Relaxed surfaces of InGa3As4 (P-43m)

Miller indices refer to the conventional cell with roughly a = 5.8 Å. A slab's termination, or an adsorbate's site, needn't be the most stable one. Unless it was free, the lattice is the bulk crystal's, which may come from another functional.

A (110) slab (12 As, 9 Ga and 3 In atoms), relaxed in r2SCAN with the first 8 atoms held:
24
Lattice="5.7789 0 0 0 8.1726 0 0 0 24.6335" pbc="T T F"
Ga 2.889 2.043 11.334
As 1.5 4.086 11.256
Ga 2.889 6.129 11.334
As 1.5 0 11.412
Ga 0 0 13.377
As 4.279 1.965 13.377
In 0 4.086 13.377
As 4.279 6.207 13.377
As 1.483 0 6.919
As 1.255 4.086 7.079
Ga 2.504 2.075 7.71
Ga 2.504 6.098 7.71
In 0.073 0 9.175
Ga 0.032 4.086 9.237
As 4.321 2.121 9.32
As 4.321 6.052 9.32
As 1.525 0 15.347
Ga 2.933 2.034 15.475
As 1.538 4.086 15.5
Ga 2.933 6.139 15.475
Ga 5.384 4.086 16.964
In 5.391 0 17.083
As 4.1 2.161 17.654
As 4.1 6.011 17.654

A (100) slab (12 As, 9 Ga and 3 In atoms), relaxed in r2SCAN:
24
Lattice="5.7789 0 0 0 5.7789 0 0 0 31.6767" pbc="T T F"
Ga 2.889 0 8.354
As 4.39 1.728 8.446
As 1.389 4.051 8.446
In 0 0 9.98
Ga 2.889 2.889 10.105
As 1.478 1.483 11.563
As 4.301 4.296 11.563
Ga 2.889 0 12.947
Ga 0 2.889 12.953
As 4.273 1.503 14.339
As 1.505 4.276 14.339
In 0 0 15.838
Ga 2.889 2.889 15.838
As 1.503 1.505 17.338
As 4.276 4.273 17.338
Ga 2.889 0 18.724
Ga 0 2.889 18.73
As 4.296 1.478 20.114
As 1.483 4.301 20.114
Ga 2.889 2.889 21.571
In 0 0 21.697
As 1.728 1.389 23.231
As 4.051 4.39 23.231
Ga 0 2.889 23.322

A (331) slab (32 As, 24 Ga and 8 In atoms), relaxed in r2SCAN with the first 24 atoms held:
64
Lattice="8.1726 0 0 4.0863 17.8117 0 0 0 25.2902" pbc="T T F"
As 2.121 2.29 11.147
As 6.052 2.29 11.147
As 8.173 11.321 11.097
As 4.086 11.285 11.248
Ga 4.086 3.75 11.491
In 8.173 3.75 11.491
Ga 6.129 12.656 11.491
Ga 10.216 12.656 11.491
As 8.173 16.946 12.423
As 2.121 7.915 12.473
As 6.052 7.915 12.473
As 4.086 16.91 12.574
Ga 2.043 0.469 12.817
Ga 6.129 0.469 12.817
Ga 4.086 9.375 12.817
In 8.173 9.375 12.817
As 4.086 4.759 13.748
As 6.052 13.54 13.799
As 10.294 13.54 13.799
As 8.173 4.723 13.9
Ga 2.043 6.093 14.143
Ga 6.129 6.093 14.143
Ga 4.086 14.999 14.143
In 8.173 14.999 14.143
As 1.925 3.012 6.99
As 6.248 3.012 6.99
In 4.086 4.107 7.84
Ga 8.173 4.106 7.917
As 6.245 8.707 8.248
As 10.1 8.707 8.248
As 4.086 17.69 8.286
Ga 1.914 1.293 8.802
Ga 6.258 1.293 8.802
As 4.086 0.057 9.002
In 4.086 9.824 9.111
Ga 8.173 9.774 9.223
As 6.198 14.296 9.711
As 10.147 14.296 9.711
As 8.173 5.714 9.761
As 4.086 5.677 9.918
Ga 2.045 7.069 10.101
Ga 6.127 7.069 10.101
In 4.086 15.846 10.126
Ga 8.173 15.678 10.193
Ga 6.025 11.509 15.027
Ga 10.32 11.509 15.027
As 1.969 1.389 15.119
As 6.204 1.389 15.119
As 4.086 10.092 15.258
As 8.173 10.349 15.398
Ga 8.173 2.813 15.524
In 4.086 2.848 15.598
Ga 6.092 17.037 16.228
Ga 10.254 17.037 16.228
Ga 8.173 8.024 16.285
As 2.174 7.069 16.45
As 5.999 7.069 16.45
As 4.086 15.67 16.555
As 8.173 15.839 16.688
Ga 1.996 4.887 17.523
Ga 6.177 4.887 17.523
As 8.173 3.533 17.904
In 4.086 8.743 17.853
As 4.086 3.743 18.103

A (210) slab (16 As, 12 Ga and 4 In atoms), relaxed in r2SCAN with the first 13 atoms held:
32
Lattice="5.7789 0 0 0 12.922 0 0 0 25.2991" pbc="T T F"
As 1.5 7.082 10.474
In 0 2.584 11.047
Ga 2.889 9.045 11.047
As 1.5 11.008 11.619
As 4.279 4.597 11.717
Ga 2.889 0 12.339
Ga 0 6.461 12.339
As 4.279 8.325 12.96
As 1.5 1.914 13.059
Ga 2.889 3.877 13.631
In 0 10.338 13.631
As 1.5 5.839 14.203
As 4.279 12.35 14.302
As 1.185 12.44 7.679
Ga 2.818 10.923 8.289
As 1.38 3.386 8.792
Ga 2.468 1.256 8.901
In 5.039 6.551 8.899
As 4.46 9.506 9.087
Ga 5.767 11.573 9.762
Ga 2.719 5.039 9.954
As 4.273 0.548 10.335
Ga 5.744 1.298 15.021
Ga 2.937 7.7 14.977
As 4.1 3.074 15.638
As 1.678 9.678 15.559
In 5.352 5.316 15.913
Ga 2.848 11.783 16.267
Ga 5.453 9.4 16.88
As 0.913 0.243 17.08
As 4.173 7.323 17.074
As 4.868 11.548 17.81

A (310) slab (48 As, 36 Ga and 12 In atoms), relaxed in r2SCAN:
96
Lattice="11.5578 0 0 0 18.2745 0 0 0 25.3743" pbc="T T F"
As 4.927 17.516 7.208
As 4.865 8.493 7.376
As 1.565 15.653 7.807
As 6.906 16.099 7.787
As 1.287 6.608 7.938
As 6.668 6.837 7.928
Ga 2.264 4.437 7.968
Ga 2.295 13.39 8.005
In 5.424 1.455 8.407
In 0.467 2.535 8.435
Ga 5.462 10.459 8.601
Ga 0.541 11.729 8.642
As 9.838 3.843 8.807
As 9.933 12.737 8.793
As 4.353 3.743 9.041
Ga 3.013 7.99 9.011
As 4.412 12.63 9.002
Ga 3.154 17.098 8.991
Ga 8.163 8.03 9.374
Ga 8.2 17.296 9.426
Ga 11.459 5.51 9.731
In 11.505 14.687 9.689
In 5.935 14.666 9.828
As 1.655 0.727 9.907
Ga 5.796 5.602 9.923
As 1.709 9.998 9.908
As 7.397 10.21 9.998
As 7.279 1.088 10.18
Ga 8.829 2.923 10.814
As 10.018 7.272 10.751
As 10.047 16.545 10.832
Ga 2.934 2.682 10.861
Ga 8.866 12.026 10.865
As 4.255 7.188 10.969
Ga 3.001 11.858 10.956
As 4.374 16.425 11.003
As 1.475 4.596 11.576
As 7.281 4.68 11.676
In 0.06 9.12 11.737
As 1.492 13.702 11.707
Ga 0.089 18.269 11.699
In 5.808 9.11 11.848
As 7.324 13.704 11.835
Ga 5.815 18.248 11.888
As 10.142 1.758 12.557
As 4.336 1.77 12.672
Ga 2.845 6.307 12.723
Ga 8.624 6.485 12.651
As 10.115 11.022 12.702
Ga 2.894 15.482 12.692
Ga 8.672 15.585 12.682
As 4.363 11.034 12.818
In 0.029 3.683 13.526
Ga 0.036 12.819 13.486
As 1.545 17.363 13.539
In 5.839 3.672 13.637
As 1.503 8.112 13.699
Ga 5.868 12.798 13.675
As 7.271 17.364 13.667
As 7.254 8.196 13.798
Ga 8.78 0.934 14.418
As 10.034 5.604 14.405
As 10.153 14.642 14.371
Ga 3.087 0.766 14.51
Ga 8.713 10.11 14.513
As 4.268 14.521 14.542
As 4.239 5.521 14.624
Ga 3.051 9.87 14.56
As 1.5 11.704 15.195
As 1.618 2.582 15.376
As 7.488 2.794 15.467
Ga 0.017 7.19 15.451
As 7.434 12.065 15.467
In 0.156 16.4 15.546
Ga 5.68 7.282 15.644
In 5.726 16.379 15.686
Ga 2.421 13.77 15.948
Ga 2.384 4.762 16
As 10.131 9.049 16.333
As 10.191 0.163 16.372
Ga 8.792 4.802 16.363
Ga 8.933 13.969 16.383
As 4.155 0.055 16.581
As 4.059 8.95 16.568
Ga 6.32 1.063 16.732
Ga 11.241 2.333 16.774
In 6.246 10.257 16.94
In 11.203 11.337 16.967
As 0.889 5.955 17.447
As 7.066 6.184 17.436
Ga 8.043 8.355 17.406
Ga 8.074 17.677 17.369
As 1.127 14.968 17.587
As 7.344 15.414 17.567
As 10.644 4.299 17.998
As 10.706 13.551 18.166

A (110) slab (24 As, 18 Ga and 6 In atoms), relaxed in r2SCAN:
48
Lattice="8.1726 0 0 0 11.5578 0 0 0 26.7545" pbc="T T F"
As 0 10.025 6.926
As 4.086 10.289 7.073
Ga 2.086 9.105 7.702
Ga 6.086 9.105 7.702
As 2.146 1.579 9.032
As 6.026 1.579 9.032
In 0 0.098 9.101
Ga 4.086 0.095 9.217
As 2.131 7.229 9.307
As 6.041 7.229 9.307
In 0 5.85 9.699
Ga 4.086 5.921 9.818
Ga 2.024 2.626 11.189
Ga 6.149 2.626 11.189
As 4.086 10.003 11.182
As 4.086 4.059 11.296
As 0 10.057 11.293
Ga 2.028 8.658 11.439
Ga 6.145 8.658 11.439
As 0 4.055 11.494
Ga 0 11.448 13.327
As 1.964 1.393 13.355
As 6.208 1.393 13.355
Ga 0 5.669 13.428
In 4.086 5.653 13.402
As 1.964 7.172 13.4
As 6.208 7.172 13.4
In 4.086 11.432 13.353
Ga 2.028 2.879 15.316
Ga 6.145 2.879 15.316
As 0 9.834 15.261
As 0 4.278 15.461
As 4.086 9.837 15.458
As 4.086 4.224 15.573
Ga 2.024 8.404 15.565
Ga 6.149 8.404 15.565
Ga 4.086 0.142 16.937
In 0 0.071 17.055
As 2.131 1.45 17.448
As 6.041 1.45 17.448
Ga 4.086 5.874 17.537
In 0 5.876 17.653
As 2.146 7.358 17.723
As 6.026 7.358 17.723
Ga 2.086 3.326 19.053
Ga 6.086 3.326 19.053
As 4.086 4.511 19.682
As 0 4.246 19.828
